Relaxed structures from a DFT study of interstitial Al at the Si core of the basal 90° Shockley partial in SiC (P63mc)

They can include metastable forms and reference structures, such as a clean host or a free molecule. Learned potentials proposed many of the starting structures, and made any amorphous part.

The defect in the perfect supercell (AlC448Si448, net moment 1 μB), relaxed in r2SCAN:
897
Lattice="18.6574 -20.1532 -1.5388 18.6574 20.1532 1.5388 0 0 12.3107" pbc="T T T"
Si 17.754 -17.604 0.015
C 17.76 -15.72 0.006
Si 15.982 -15.104 0.003
Si 21.322 -15.093 0.005
C 15.988 -13.218 0.001
C 21.324 -13.21 0.003
Si 14.21 -12.591 0.001
Si 19.544 -12.584 0.001
Si 24.88 -12.586 0.002
C 14.213 -10.698 0.001
C 19.546 -10.692 0.001
C 24.878 -10.694 0.001
Si 10.661 -10.08 0.001
Si 15.99 -10.072 0.001
Si 21.323 -10.069 0.001
Si 26.655 -10.074 0.001
C 10.662 -8.191 0.001
C 15.991 -8.185 0.001
C 21.322 -8.183 0
C 26.654 -8.186 0
Si 7.112 -7.571 0
Si 12.438 -7.558 0.001
Si 17.768 -7.554 0.001
Si 23.1 -7.554 0
Si 28.43 -7.558 0
C 7.117 -5.678 0
C 12.439 -5.664 0
C 17.769 -5.661 0
C 23.099 -5.661 0
C 28.43 -5.663 0
Si 5.343 -5.07 0
Si 10.663 -5.042 0
Si 15.992 -5.038 0
Si 21.322 -5.037 0
Si 26.653 -5.039 0
Si 31.981 -5.042 0
C 5.351 -3.178 0.002
C 10.664 -3.153 0
C 15.993 -3.151 0
C 21.323 -3.15 0
C 26.652 -3.151 0
C 31.98 -3.152 0
Si 3.559 -2.639 0.016
Si 8.888 -2.523 -0.001
Si 14.217 -2.52 0
Si 19.546 -2.52 0
Si 24.875 -2.52 0
Si 30.202 -2.521 0
Si 1.796 -1.137 -0.031
C 8.886 -0.627 -0.001
C 14.217 -0.626 0
C 19.546 -0.626 0
C 24.875 -0.626 0
C 30.201 -0.626 0
C 35.464 -0.638 0.009
Si 5.351 0.028 0.001
Si 10.664 -0.002 -0.001
Si 15.993 -0.003 0
Si 21.323 -0.003 0
Si 26.651 -0.002 0
Si 31.972 0.001 0.001
C 3.561 -0.634 0.071
C 18.657 -18.246 1.541
C 15.098 -15.734 1.541
C 20.43 -15.717 1.545
Si 18.651 -15.098 1.545
C 13.324 -13.225 1.54
C 18.655 -13.215 1.541
C 23.99 -13.218 1.541
Si 16.877 -12.587 1.54
Si 22.214 -12.584 1.541
C 11.549 -10.702 1.539
C 16.879 -10.695 1.539
C 22.212 -10.692 1.54
Si 13.325 -10.076 1.54
Si 18.657 -10.071 1.54
Si 23.99 -10.071 1.54
C 7.998 -8.196 1.541
C 13.327 -8.188 1.539
C 18.657 -8.184 1.539
C 23.988 -8.184 1.539
C 29.318 -8.189 1.539
Si 9.775 -7.562 1.54
Si 15.103 -7.556 1.539
Si 20.434 -7.553 1.539
Si 25.765 -7.555 1.539
C 9.776 -5.667 1.54
C 15.104 -5.662 1.539
C 20.434 -5.66 1.539
C 25.764 -5.662 1.539
C 31.094 -5.665 1.539
Si 8 -5.046 1.54
Si 13.328 -5.04 1.539
Si 18.657 -5.038 1.539
Si 23.988 -5.038 1.539
Si 29.317 -5.04 1.539
C 8.001 -3.155 1.54
C 13.328 -3.152 1.539
C 18.658 -3.15 1.539
C 23.988 -3.15 1.539
C 29.316 -3.152 1.539
Si 6.227 -2.528 1.54
Si 11.553 -2.521 1.539
Si 16.881 -2.52 1.539
Si 22.211 -2.52 1.539
Si 27.539 -2.52 1.539
Si 32.86 -2.523 1.544
C 0.901 -0.599 1.519
C 6.219 -0.626 1.535
C 11.552 -0.626 1.538
C 16.882 -0.626 1.539
C 22.211 -0.626 1.539
C 27.539 -0.626 1.539
C 32.854 -0.625 1.546
Si 8.005 0 1.537
Si 13.329 -0.003 1.538
Si 18.658 -0.003 1.539
Si 23.987 -0.003 1.539
Si 29.315 -0.001 1.54
C 7.999 1.889 1.539
C 13.328 1.886 1.539
C 18.657 1.884 1.539
C 23.987 1.885 1.539
C 29.315 1.887 1.539
C 34.641 1.895 1.542
Si 4.468 2.547 1.544
Si 9.778 2.518 1.539
Si 15.105 2.515 1.539
Si 20.434 2.514 1.539
Si 25.764 2.515 1.539
Si 31.091 2.518 1.54
C 4.445 4.434 1.539
C 9.774 4.413 1.54
C 15.103 4.409 1.539
C 20.434 4.408 1.539
C 25.764 4.409 1.539
C 31.093 4.413 1.54
Si 8 5.042 1.54
Si 13.327 5.034 1.539
Si 18.657 5.031 1.539
Si 23.987 5.031 1.539
Si 29.316 5.036 1.539
C 7.997 6.93 1.54
C 13.326 6.922 1.539
C 18.657 6.918 1.539
C 23.988 6.919 1.539
C 29.317 6.924 1.539
Si 16.88 7.549 1.539
Si 22.211 7.547 1.539
Si 11.55 7.555 1.539
Si 27.54 7.553 1.539
C 11.549 9.45 1.539
C 16.879 9.443 1.539
C 22.212 9.44 1.539
C 27.542 9.447 1.54
Si 13.326 10.071 1.539
Si 18.656 10.062 1.539
Si 23.99 10.061 1.539
C 18.655 11.949 1.539
C 23.993 11.947 1.539
C 13.325 11.961 1.539
Si 15.102 12.587 1.539
Si 20.434 12.574 1.539
C 15.101 14.484 1.539
C 20.433 14.469 1.539
Si 18.636 15.059 1.542
C 18.592 16.929 1.542
Si 16.849 17.603 1.542
Si 18.639 -20.119 1.56
Si 20.426 -17.597 1.558
Si 34.615 0.005 1.556
C 2.672 1.943 1.552
Si 2.791 0.121 1.684
Si 17.764 -17.626 3.086
C 17.764 -15.732 3.081
Si 15.986 -15.109 3.08
Si 21.324 -15.101 3.083
C 15.99 -13.222 3.079
C 21.324 -13.215 3.08
Si 14.212 -12.593 3.078
Si 19.546 -12.586 3.079
Si 24.879 -12.59 3.079
C 14.214 -10.699 3.078
C 19.546 -10.694 3.078
C 24.878 -10.696 3.078
Si 10.661 -10.08 3.078
Si 15.991 -10.073 3.078
Si 21.324 -10.069 3.078
Si 26.655 -10.075 3.078
C 10.662 -8.191 3.078
C 15.992 -8.186 3.078
C 21.322 -8.183 3.078
C 26.653 -8.187 3.078
Si 7.11 -7.566 3.079
Si 12.439 -7.558 3.078
Si 17.768 -7.554 3.078
Si 23.1 -7.553 3.078
Si 28.43 -7.558 3.078
C 7.112 -5.67 3.079
C 12.44 -5.664 3.078
C 17.769 -5.661 3.078
C 23.099 -5.66 3.078
C 28.429 -5.664 3.078
Si 5.336 -5.051 3.079
Si 10.664 -5.042 3.078
Si 15.992 -5.038 3.078
Si 21.322 -5.037 3.078
Si 26.652 -5.039 3.078
Si 31.98 -5.043 3.079
C 5.345 -3.156 3.083
C 10.665 -3.153 3.078
C 15.993 -3.151 3.078
C 26.652 -3.151 3.078
C 31.977 -3.153 3.081
C 21.323 -3.15 3.078
Si 3.568 -2.552 3.1
Si 8.89 -2.522 3.078
Si 14.217 -2.52 3.078
Si 19.546 -2.52 3.078
Si 24.875 -2.52 3.078
Si 30.201 -2.521 3.08
C 3.583 -0.639 3.131
C 8.889 -0.627 3.075
C 14.218 -0.626 3.077
C 19.546 -0.626 3.078
C 24.875 -0.626 3.078
C 30.2 -0.626 3.081
C 35.544 -0.627 3.068
Si 5.36 0.006 3.09
Si 10.666 -0.001 3.077
Si 15.994 -0.003 3.077
Si 21.322 -0.003 3.078
Si 26.651 -0.002 3.078
Si 31.971 0.001 3.084
C 5.338 1.894 3.081
C 10.665 1.887 3.078
C 15.993 1.885 3.078
C 21.322 1.884 3.078
C 26.651 1.885 3.078
C 31.979 1.889 3.08
Si 7.116 2.525 3.081
Si 12.441 2.517 3.078
Si 17.769 2.515 3.078
Si 23.098 2.515 3.078
Si 28.427 2.517 3.078
Si 33.75 2.526 3.083
C 7.109 4.418 3.079
C 12.439 4.412 3.078
C 17.768 4.409 3.078
C 23.099 4.408 3.078
C 28.428 4.412 3.078
Si 5.335 5.049 3.081
Si 10.663 5.037 3.078
Si 15.992 5.032 3.078
Si 21.322 5.03 3.078
Si 26.651 5.033 3.078
Si 31.978 5.04 3.079
C 10.662 6.925 3.078
C 15.991 6.92 3.078
C 21.322 6.918 3.078
C 26.653 6.921 3.078
Si 19.545 7.547 3.078
Si 24.876 7.549 3.079
Si 8.886 7.56 3.079
Si 14.214 7.552 3.078
Si 30.204 7.557 3.078
C 14.213 9.446 3.078
C 19.546 9.44 3.078
C 24.878 9.443 3.079
C 8.885 9.454 3.078
Si 10.662 10.075 3.078
Si 15.99 10.065 3.078
Si 21.324 10.061 3.079
Si 26.654 10.069 3.079
C 21.324 11.948 3.08
C 15.988 11.953 3.079
Si 12.437 12.592 3.078
Si 17.765 12.572 3.083
Si 23.106 12.572 3.079
C 17.76 14.462 3.089
C 23.111 14.462 3.079
Si 15.986 15.101 3.082
Si 21.331 15.056 3.096
C 21.353 16.924 3.133
C 15.977 16.995 3.086
Si 19.556 17.528 3.062
Si 18.655 -20.15 4.618
C 18.659 -18.262 4.618
Si 20.435 -17.624 4.623
C 15.099 -15.737 4.617
C 20.433 -15.73 4.617
Si 18.655 -15.106 4.618
C 13.325 -13.226 4.617
C 18.657 -13.219 4.617
C 23.99 -13.221 4.617
Si 16.879 -12.589 4.617
Si 22.214 -12.583 4.616
C 11.55 -10.703 4.617
C 16.88 -10.696 4.617
C 22.213 -10.692 4.616
Si 13.326 -10.076 4.617
Si 18.657 -10.07 4.617
Si 23.99 -10.07 4.617
C 7.998 -8.194 4.618
C 13.327 -8.189 4.617
C 18.657 -8.184 4.617
C 23.988 -8.184 4.617
C 29.318 -8.19 4.617
Si 9.774 -7.561 4.617
Si 15.103 -7.556 4.617
Si 20.434 -7.553 4.617
Si 25.765 -7.555 4.617
C 9.776 -5.666 4.617
C 15.104 -5.662 4.617
C 20.434 -5.66 4.617
C 25.764 -5.662 4.617
C 31.092 -5.666 4.617
Si 8 -5.044 4.618
Si 13.328 -5.04 4.617
Si 18.657 -5.038 4.617
Si 23.987 -5.038 4.617
Si 29.316 -5.041 4.617
C 8.005 -3.155 4.618
C 13.33 -3.152 4.616
C 18.658 -3.15 4.617
C 23.987 -3.15 4.617
C 29.315 -3.152 4.618
Si 6.232 -2.524 4.62
Si 11.555 -2.521 4.616
Si 16.881 -2.52 4.617
Si 22.211 -2.52 4.617
Si 27.539 -2.52 4.617
Si 32.87 -2.522 4.617
C 0.895 -0.625 4.604
C 6.238 -0.627 4.619
C 11.556 -0.626 4.614
C 16.881 -0.626 4.617
C 22.21 -0.626 4.617
C 27.539 -0.626 4.618
C 32.875 -0.625 4.615
Si 2.672 0.006 4.637
Si 8.013 -0.001 4.618
Si 13.331 -0.002 4.615
Si 18.658 -0.003 4.617
Si 23.987 -0.003 4.617
Si 29.314 -0.001 4.619
Si 34.652 0.001 4.619
C 2.666 1.895 4.618
C 8.003 1.888 4.617
C 13.329 1.886 4.616
C 18.657 1.884 4.617
C 23.987 1.885 4.617
C 29.315 1.887 4.618
C 34.647 1.891 4.617
Si 4.449 2.525 4.621
Si 9.78 2.518 4.617
Si 15.106 2.515 4.617
Si 20.434 2.514 4.617
Si 25.763 2.515 4.617
Si 31.091 2.519 4.618
C 4.442 4.42 4.617
C 9.775 4.413 4.617
C 15.104 4.41 4.617
C 20.433 4.408 4.617
C 25.764 4.41 4.617
C 31.092 4.414 4.618
Si 7.999 5.04 4.618
Si 13.328 5.034 4.617
Si 18.657 5.031 4.617
Si 23.987 5.031 4.617
Si 29.315 5.036 4.617
C 7.998 6.929 4.617
C 13.327 6.923 4.617
C 18.657 6.918 4.617
C 23.988 6.919 4.617
C 29.317 6.924 4.617
Si 16.879 7.548 4.617
Si 22.211 7.547 4.617
Si 11.55 7.556 4.617
Si 27.54 7.553 4.617
C 11.549 9.45 4.617
C 16.878 9.442 4.617
C 22.212 9.441 4.618
C 27.542 9.447 4.618
Si 13.326 10.071 4.617
Si 18.656 10.059 4.618
Si 23.99 10.064 4.618
C 18.655 11.945 4.62
C 13.325 11.96 4.617
C 23.991 11.952 4.62
Si 15.101 12.587 4.618
Si 20.431 12.57 4.622
C 15.098 14.483 4.619
C 20.427 14.459 4.627
Si 18.652 15.087 4.623
C 18.653 16.983 4.621
Si 16.879 17.623 4.615
C 3.562 -0.628 6.138
Si 17.767 -17.625 6.152
C 17.764 -15.731 6.154
Si 15.986 -15.109 6.155
Si 21.323 -15.095 6.151
C 15.99 -13.221 6.156
C 21.325 -13.211 6.153
Si 14.212 -12.593 6.155
Si 19.546 -12.584 6.155
Si 24.879 -12.587 6.154
C 14.214 -10.699 6.156
C 19.546 -10.692 6.155
C 24.878 -10.695 6.154
Si 10.661 -10.08 6.156
Si 15.99 -10.073 6.155
Si 21.324 -10.069 6.155
Si 26.655 -10.074 6.155
C 10.663 -8.191 6.156
C 15.992 -8.186 6.155
C 21.323 -8.183 6.155
C 26.653 -8.187 6.155
Si 7.109 -7.564 6.156
Si 12.439 -7.559 6.155
Si 17.768 -7.554 6.155
Si 23.1 -7.554 6.155
Si 28.43 -7.558 6.156
C 7.109 -5.668 6.156
C 12.441 -5.665 6.155
C 17.769 -5.661 6.155
C 23.099 -5.66 6.155
C 28.428 -5.664 6.156
Si 5.333 -5.046 6.156
Si 10.665 -5.042 6.155
Si 15.993 -5.038 6.155
Si 21.322 -5.037 6.155
Si 26.652 -5.039 6.155
Si 31.981 -5.042 6.155
C 5.335 -3.154 6.155
C 10.669 -3.154 6.155
C 15.993 -3.151 6.156
C 21.323 -3.15 6.155
C 26.651 -3.151 6.155
C 31.981 -3.152 6.155
Si 3.555 -2.527 6.155
Si 8.895 -2.522 6.155
Si 14.217 -2.52 6.155
Si 19.546 -2.52 6.155
Si 24.875 -2.52 6.155
Si 30.204 -2.521 6.155
C 8.902 -0.627 6.151
C 14.217 -0.626 6.155
C 19.546 -0.626 6.156
C 24.874 -0.626 6.156
C 30.206 -0.626 6.155
C 35.54 -0.627 6.155
Si 5.342 0 6.153
Si 10.673 -0.001 6.154
Si 15.993 -0.003 6.156
Si 21.322 -0.003 6.155
Si 26.65 -0.002 6.156
Si 31.982 0 6.155
C 5.336 1.889 6.156
C 10.667 1.887 6.155
C 15.993 1.885 6.156
C 21.322 1.884 6.156
C 26.651 1.886 6.156
C 31.981 1.888 6.155
Si 7.113 2.521 6.155
Si 12.442 2.518 6.156
Si 17.769 2.515 6.156
Si 23.098 2.515 6.156
Si 28.426 2.518 6.156
Si 33.754 2.523 6.156
C 7.108 4.416 6.156
C 12.44 4.412 6.155
C 17.768 4.408 6.156
C 23.099 4.408 6.156
C 28.428 4.412 6.156
Si 5.333 5.044 6.157
Si 10.664 5.037 6.156
Si 15.992 5.032 6.156
Si 21.322 5.03 6.156
Si 26.651 5.034 6.156
Si 31.979 5.039 6.156
C 10.662 6.926 6.156
C 15.991 6.92 6.156
C 21.323 6.918 6.156
C 26.653 6.922 6.156
Si 19.546 7.547 6.156
Si 8.887 7.559 6.156
Si 14.215 7.553 6.156
Si 24.876 7.55 6.156
Si 30.205 7.557 6.156
C 14.214 9.447 6.156
C 19.547 9.44 6.157
C 24.878 9.444 6.157
C 8.885 9.453 6.156
Si 10.662 10.075 6.156
Si 15.991 10.067 6.156
Si 21.324 10.062 6.157
Si 26.654 10.07 6.156
C 21.325 11.949 6.158
C 15.99 11.956 6.156
Si 12.437 12.592 6.156
Si 17.767 12.581 6.157
Si 23.101 12.584 6.156
C 17.764 14.477 6.159
C 23.1 14.482 6.156
Si 15.989 15.106 6.157
Si 21.321 15.097 6.158
C 15.99 16.999 6.155
C 21.322 16.991 6.163
Si 19.548 17.623 6.152
Si 18.642 -20.125 7.681
C 18.661 -18.246 7.695
Si 20.433 -17.58 7.684
C 15.099 -15.734 7.694
C 20.425 -15.699 7.682
Si 18.651 -15.092 7.689
C 13.324 -13.225 7.694
C 18.653 -13.21 7.694
C 23.991 -13.213 7.691
Si 16.876 -12.585 7.694
Si 22.213 -12.584 7.694
C 11.549 -10.702 7.694
C 16.878 -10.693 7.695
C 22.212 -10.692 7.694
Si 13.325 -10.076 7.694
Si 18.656 -10.07 7.694
Si 23.989 -10.071 7.694
C 7.998 -8.195 7.693
C 13.327 -8.188 7.694
C 18.657 -8.184 7.694
C 23.988 -8.184 7.694
C 29.318 -8.19 7.694
Si 9.775 -7.562 7.694
Si 15.103 -7.556 7.694
Si 20.434 -7.553 7.694
Si 25.765 -7.556 7.694
C 9.777 -5.667 7.694
C 15.104 -5.662 7.694
C 20.434 -5.66 7.694
C 25.764 -5.662 7.694
C 31.093 -5.665 7.694
Si 8.001 -5.045 7.694
Si 13.328 -5.04 7.694
Si 18.657 -5.038 7.694
Si 23.987 -5.038 7.694
Si 29.316 -5.041 7.694
C 8.006 -3.156 7.691
C 13.329 -3.152 7.695
C 18.658 -3.15 7.694
C 23.987 -3.15 7.694
C 29.315 -3.152 7.693
Si 6.234 -2.524 7.691
Si 11.554 -2.521 7.695
Si 16.881 -2.52 7.695
Si 22.211 -2.52 7.694
Si 27.539 -2.52 7.694
Si 32.869 -2.522 7.693
C 0.898 -0.627 7.705
C 6.254 -0.627 7.677
C 11.554 -0.626 7.695
C 16.881 -0.626 7.695
C 22.21 -0.626 7.694
C 27.539 -0.626 7.693
C 32.873 -0.625 7.694
Si 2.688 -0.007 7.669
Si 8.017 0 7.686
Si 13.33 -0.002 7.695
Si 18.658 -0.003 7.694
Si 23.987 -0.003 7.694
Si 29.315 -0.001 7.693
Si 34.648 0.001 7.691
C 2.668 1.893 7.697
C 8.003 1.889 7.693
C 13.329 1.886 7.695
C 18.657 1.884 7.694
C 23.987 1.885 7.694
C 29.315 1.887 7.694
C 34.648 1.891 7.695
Si 4.447 2.524 7.694
Si 9.779 2.519 7.694
Si 15.105 2.515 7.695
Si 20.434 2.514 7.694
Si 25.763 2.515 7.694
Si 31.091 2.518 7.693
C 4.441 4.422 7.696
C 9.775 4.414 7.694
C 15.104 4.41 7.694
C 20.433 4.408 7.694
C 25.764 4.41 7.695
C 31.092 4.413 7.694
Si 7.999 5.04 7.694
Si 13.327 5.035 7.694
Si 18.657 5.03 7.695
Si 23.987 5.031 7.694
Si 29.315 5.036 7.694
C 7.997 6.929 7.694
C 13.326 6.923 7.695
C 18.657 6.918 7.695
C 23.988 6.919 7.695
C 29.317 6.925 7.694
Si 16.88 7.549 7.695
Si 22.211 7.548 7.695
Si 11.55 7.556 7.695
Si 27.541 7.553 7.694
C 16.88 9.444 7.694
C 22.213 9.441 7.695
C 27.543 9.447 7.694
C 11.549 9.45 7.694
Si 13.326 10.072 7.694
Si 18.657 10.063 7.694
Si 23.989 10.067 7.695
C 13.325 11.961 7.694
C 18.657 11.951 7.694
C 23.99 11.956 7.694
Si 15.101 12.589 7.694
Si 20.433 12.58 7.694
C 15.099 14.485 7.694
C 20.431 14.475 7.693
Si 18.656 15.104 7.693
C 18.658 16.998 7.692
Si 16.879 17.628 7.694
C 3.631 -0.681 9.111
Si 17.754 -17.606 9.217
C 17.763 -15.719 9.23
Si 15.984 -15.104 9.232
Si 21.323 -15.098 9.232
C 15.988 -13.218 9.233
C 21.323 -13.211 9.234
Si 14.21 -12.591 9.233
Si 19.544 -12.583 9.233
Si 24.879 -12.587 9.232
C 14.213 -10.698 9.234
C 19.545 -10.692 9.234
C 24.878 -10.694 9.233
Si 10.661 -10.08 9.233
Si 15.99 -10.072 9.233
Si 21.323 -10.069 9.233
Si 26.655 -10.074 9.233
C 10.662 -8.191 9.233
C 15.991 -8.185 9.233
C 21.323 -8.183 9.233
C 26.654 -8.186 9.233
Si 7.111 -7.567 9.233
Si 12.439 -7.558 9.233
Si 17.768 -7.554 9.233
Si 23.1 -7.554 9.233
Si 28.43 -7.558 9.233
C 7.114 -5.674 9.232
C 12.44 -5.664 9.233
C 17.769 -5.661 9.233
C 23.099 -5.661 9.233
C 28.429 -5.663 9.233
Si 5.339 -5.054 9.232
Si 10.664 -5.042 9.233
Si 15.992 -5.038 9.233
Si 21.322 -5.037 9.233
Si 26.652 -5.039 9.233
Si 31.98 -5.043 9.232
C 5.35 -3.167 9.227
C 10.665 -3.153 9.233
C 15.993 -3.151 9.233
C 21.323 -3.15 9.233
C 26.652 -3.151 9.233
C 31.978 -3.153 9.23
Si 3.576 -2.545 9.201
Si 8.889 -2.523 9.232
Si 14.217 -2.52 9.233
Si 19.546 -2.52 9.233
Si 24.875 -2.52 9.233
Si 30.201 -2.521 9.231
C 8.887 -0.627 9.234
C 14.217 -0.626 9.234
C 19.546 -0.626 9.233
C 24.875 -0.626 9.233
C 30.201 -0.626 9.231
C 35.539 -0.627 9.236
Si 5.357 -0.007 9.201
Si 10.665 -0.002 9.234
Si 15.993 -0.003 9.233
Si 21.322 -0.003 9.233
Si 26.651 -0.002 9.233
Si 31.973 0.001 9.228
C 5.334 1.891 9.232
C 10.664 1.887 9.233
C 15.993 1.885 9.233
C 21.322 1.884 9.233
C 26.651 1.885 9.233
C 31.979 1.888 9.231
Si 7.111 2.522 9.231
Si 12.441 2.517 9.233
Si 17.769 2.515 9.233
Si 23.098 2.515 9.233
Si 28.427 2.517 9.233
Si 33.75 2.526 9.23
C 7.11 4.418 9.232
C 12.439 4.412 9.233
C 17.768 4.408 9.233
C 23.099 4.408 9.233
C 28.428 4.412 9.233
Si 10.663 5.037 9.233
Si 15.992 5.032 9.233
Si 21.322 5.03 9.233
Si 26.651 5.033 9.233
Si 31.979 5.039 9.233
Si 5.338 5.055 9.229
C 10.662 6.925 9.233
C 15.991 6.92 9.233
C 21.322 6.918 9.233
C 26.653 6.921 9.233
Si 19.546 7.547 9.233
Si 8.886 7.559 9.233
Si 14.215 7.553 9.233
Si 24.876 7.55 9.233
Si 30.205 7.557 9.233
C 14.214 9.447 9.233
C 19.547 9.441 9.233
C 24.878 9.444 9.233
C 8.885 9.454 9.233
Si 10.661 10.075 9.233
Si 15.991 10.067 9.233
Si 21.324 10.063 9.232
Si 26.654 10.07 9.233
C 15.989 11.956 9.232
C 21.324 11.95 9.232
Si 12.437 12.592 9.233
Si 17.767 12.58 9.23
Si 23.101 12.584 9.233
C 17.763 14.475 9.227
C 23.1 14.48 9.233
Si 15.988 15.106 9.231
Si 21.321 15.097 9.229
C 15.988 16.998 9.231
C 21.32 16.984 9.221
Si 19.55 17.622 9.232
Al 2.791 0.164 10.58
C 18.641 -18.21 10.773
Si 20.433 -17.589 10.767
C 15.1 -15.733 10.773
C 20.425 -15.707 10.783
Si 18.65 -15.094 10.775
C 13.324 -13.225 10.772
C 18.653 -13.212 10.773
C 23.991 -13.211 10.775
Si 16.876 -12.585 10.772
Si 22.213 -12.582 10.773
C 11.549 -10.702 10.772
C 16.879 -10.694 10.772
C 22.212 -10.691 10.772
Si 13.325 -10.075 10.772
Si 18.656 -10.07 10.772
Si 23.99 -10.071 10.773
C 7.999 -8.197 10.771
C 13.326 -8.188 10.772
C 18.657 -8.184 10.772
C 23.988 -8.184 10.772
C 29.318 -8.189 10.772
Si 9.775 -7.562 10.772
Si 15.103 -7.555 10.772
Si 20.434 -7.553 10.772
Si 25.765 -7.555 10.772
C 9.776 -5.667 10.772
C 15.104 -5.662 10.772
C 20.434 -5.66 10.772
C 25.765 -5.662 10.772
C 31.094 -5.665 10.772
Si 8 -5.046 10.771
Si 13.328 -5.04 10.772
Si 18.657 -5.038 10.772
Si 23.988 -5.038 10.772
Si 29.317 -5.04 10.772
C 8 -3.155 10.771
C 13.328 -3.152 10.772
C 18.658 -3.15 10.772
C 23.988 -3.15 10.772
C 29.316 -3.152 10.771
Si 6.223 -2.531 10.769
Si 11.553 -2.521 10.772
Si 16.881 -2.52 10.772
Si 22.211 -2.52 10.772
Si 27.539 -2.52 10.772
Si 32.861 -2.522 10.767
C 0.823 -0.632 10.807
C 6.211 -0.629 10.772
C 11.553 -0.626 10.772
C 16.881 -0.626 10.772
C 22.211 -0.626 10.772
C 27.539 -0.626 10.772
C 32.857 -0.625 10.767
Si 7.999 -0.001 10.772
Si 13.329 -0.003 10.772
Si 18.658 -0.003 10.772
Si 23.987 -0.003 10.772
Si 29.315 -0.001 10.771
Si 34.621 0.005 10.757
C 7.998 1.888 10.772
C 13.328 1.886 10.772
C 18.657 1.884 10.772
C 23.987 1.885 10.772
C 29.316 1.887 10.772
C 34.641 1.895 10.77
C 2.67 2.047 10.766
Si 9.777 2.517 10.771
Si 15.105 2.515 10.772
Si 20.434 2.514 10.772
Si 25.764 2.515 10.772
Si 31.091 2.518 10.771
Si 4.457 2.569 10.766
C 9.774 4.413 10.772
C 15.103 4.41 10.772
C 20.433 4.408 10.772
C 25.764 4.409 10.772
C 31.093 4.413 10.772
C 4.456 4.452 10.771
Si 7.999 5.042 10.771
Si 13.327 5.034 10.772
Si 18.657 5.031 10.772
Si 23.987 5.031 10.772
Si 29.316 5.036 10.772
C 7.997 6.93 10.772
C 13.326 6.923 10.772
C 18.657 6.918 10.772
C 23.988 6.919 10.772
C 29.317 6.924 10.772
Si 16.879 7.549 10.772
Si 22.211 7.548 10.772
Si 11.55 7.556 10.772
Si 27.541 7.553 10.772
C 16.879 9.442 10.772
C 22.212 9.441 10.772
C 27.542 9.447 10.772
C 11.549 9.45 10.772
Si 13.326 10.072 10.772
Si 18.656 10.061 10.771
Si 23.99 10.065 10.771
C 18.655 11.946 10.769
C 13.325 11.961 10.772
C 23.991 11.952 10.77
Si 15.101 12.588 10.771
Si 20.432 12.573 10.768
C 15.099 14.484 10.77
C 20.428 14.463 10.764
Si 18.651 15.083 10.763
C 18.645 16.976 10.757
Si 16.874 17.625 10.769
Si 37.117 0.123 12.293
C 5.331 1.908 12.308
C 10.663 1.887 12.311
C 15.993 1.885 12.311
C 21.322 1.884 12.311
C 26.652 1.885 12.311
C 31.979 1.888 12.311
Si 7.115 2.529 12.31
Si 12.44 2.517 12.311
Si 17.769 2.515 12.311
Si 23.099 2.515 12.311
Si 28.427 2.517 12.311
Si 33.75 2.527 12.311
C 7.111 4.421 12.312
C 12.438 4.411 12.311
C 17.768 4.409 12.311
C 23.099 4.408 12.311
C 28.428 4.412 12.311
Si 10.662 5.036 12.311
Si 15.992 5.032 12.311
Si 21.322 5.03 12.311
Si 26.652 5.033 12.311
Si 31.979 5.04 12.311
Si 5.339 5.06 12.311
C 10.661 6.925 12.311
C 15.991 6.92 12.311
C 21.322 6.918 12.311
C 26.653 6.921 12.311
Si 19.545 7.547 12.311
Si 24.876 7.549 12.311
Si 8.886 7.56 12.311
Si 14.214 7.552 12.311
Si 30.204 7.557 12.311
C 14.213 9.446 12.311
C 19.546 9.441 12.311
C 24.878 9.442 12.31
C 8.885 9.454 12.311
Si 10.662 10.075 12.311
Si 15.99 10.065 12.311
Si 21.324 10.061 12.311
Si 26.654 10.068 12.311
C 21.324 11.948 12.309
C 15.988 11.953 12.31
Si 12.437 12.593 12.311
Si 17.765 12.573 12.307
Si 23.105 12.574 12.311
C 17.761 14.464 12.302
C 23.111 14.464 12.311
Si 15.987 15.102 12.308
Si 21.332 15.066 12.295
C 21.351 16.944 12.262
C 15.978 16.997 12.304
Si 19.53 17.516 12.315
